Relaxed surfaces of NiGe (Pnma)

Miller indices refer to the conventional cell with roughly a = 5.3 Å, b = 3.4 Å, c = 5.8 Å. A slab's termination, or an adsorbate's site, needn't be the most stable one. Unless it was free, the lattice is the bulk crystal's, which may come from another functional.

A (011) slab with CO added as an adsorbate (CGe24Ni24O), relaxed in r2SCAN with the first 24 atoms held:
50
Lattice="5.3174 6.7508 0 -5.3174 6.7508 0 0 0 21.8919" pbc="T T F"
Ge -0.952 4.058 5.825
Ge -1.707 7.433 5.825
Ge 3.611 7.433 5.825
Ge -0.952 10.809 5.825
Ni -0.036 2.047 6.727
Ni -2.623 5.423 6.727
Ni 2.694 5.423 6.727
Ni -0.036 8.798 6.727
Ni -0.075 6.074 6.912
Ni -2.583 9.45 6.912
Ni 2.734 9.45 6.912
Ni -0.075 12.825 6.912
Ge 1.009 4.076 7.631
Ge -3.668 7.451 7.631
Ge 1.649 7.451 7.631
Ge 1.009 10.827 7.631
Ge -1.056 2.503 8.752
Ge -1.602 5.879 8.752
Ge 3.715 5.879 8.752
Ge -1.056 9.254 8.752
Ni 0.033 0.549 9.551
Ni -2.692 3.925 9.551
Ni 2.626 3.925 9.551
Ni 0.033 7.3 9.551
Ni -2.631 7.815 9.836
Ni 2.679 7.822 9.807
Ni -0.034 11.193 9.826
Ni -0.024 4.457 9.857
Ge 1.049 2.493 10.618
Ge -3.718 5.864 10.631
Ge 1.048 9.24 10.625
Ge 1.619 5.885 10.729
Ge 4.252 7.632 11.726
Ge -1.027 7.654 11.722
Ge -1.677 11.024 11.745
Ge -1.679 4.29 11.756
Ni -2.748 9.03 12.447
Ni 0.065 12.394 12.425
Ni 0.055 5.655 12.506
Ni 2.543 9.032 12.457
Ni -0.047 2.894 12.611
Ni 0.016 9.698 12.641
Ni -2.695 6.31 12.66
Ni 2.627 6.295 12.932
Ge -4.376 7.668 13.522
Ge 1.59 4.178 13.567
Ge 0.799 7.7 13.612
Ge 1.683 11.051 13.568
C 3.267 6.363 14.592
O 3.629 6.403 15.675

A (011) slab with CO added as an adsorbate (CGe24Ni24O), relaxed in r2SCAN with the first 24 atoms held:
50
Lattice="5.3174 6.7508 0 -5.3174 6.7508 0 0 0 21.8919" pbc="T T F"
Ge -0.952 4.058 5.825
Ge -1.707 7.433 5.825
Ge 3.611 7.433 5.825
Ge -0.952 10.809 5.825
Ni -0.036 2.047 6.727
Ni -2.623 5.423 6.727
Ni 2.694 5.423 6.727
Ni -0.036 8.798 6.727
Ni -0.075 6.074 6.912
Ni -2.583 9.45 6.912
Ni 2.734 9.45 6.912
Ni -0.075 12.825 6.912
Ge 1.009 4.076 7.631
Ge -3.668 7.451 7.631
Ge 1.649 7.451 7.631
Ge 1.009 10.827 7.631
Ge -1.056 2.503 8.752
Ge -1.602 5.879 8.752
Ge 3.715 5.879 8.752
Ge -1.056 9.254 8.752
Ni 0.033 0.549 9.551
Ni -2.692 3.925 9.551
Ni 2.626 3.925 9.551
Ni 0.033 7.3 9.551
Ni -0.017 4.455 9.813
Ni 2.682 7.827 9.809
Ni -2.636 7.827 9.862
Ni -0.033 11.177 9.857
Ge -3.719 5.864 10.626
Ge 1.613 5.87 10.642
Ge 1.027 2.501 10.712
Ge 1.098 9.248 10.692
Ge -1.623 4.307 11.692
Ge 4.273 7.592 11.682
Ge -0.977 7.705 11.773
Ge -1.659 10.983 11.777
Ni 0.047 12.393 12.434
Ni 0.086 5.677 12.459
Ni -2.77 9.005 12.524
Ni -2.624 6.311 12.611
Ni 2.622 6.276 12.688
Ni 2.751 9.065 12.721
Ni 0.104 9.712 12.706
Ni -0.079 2.86 12.872
Ge 1.679 4.282 13.586
Ge -4.316 7.543 13.557
Ge 0.973 7.672 13.605
Ge 1.694 11.16 13.591
C -1.273 2.605 14.279
O -1.471 2.535 15.42
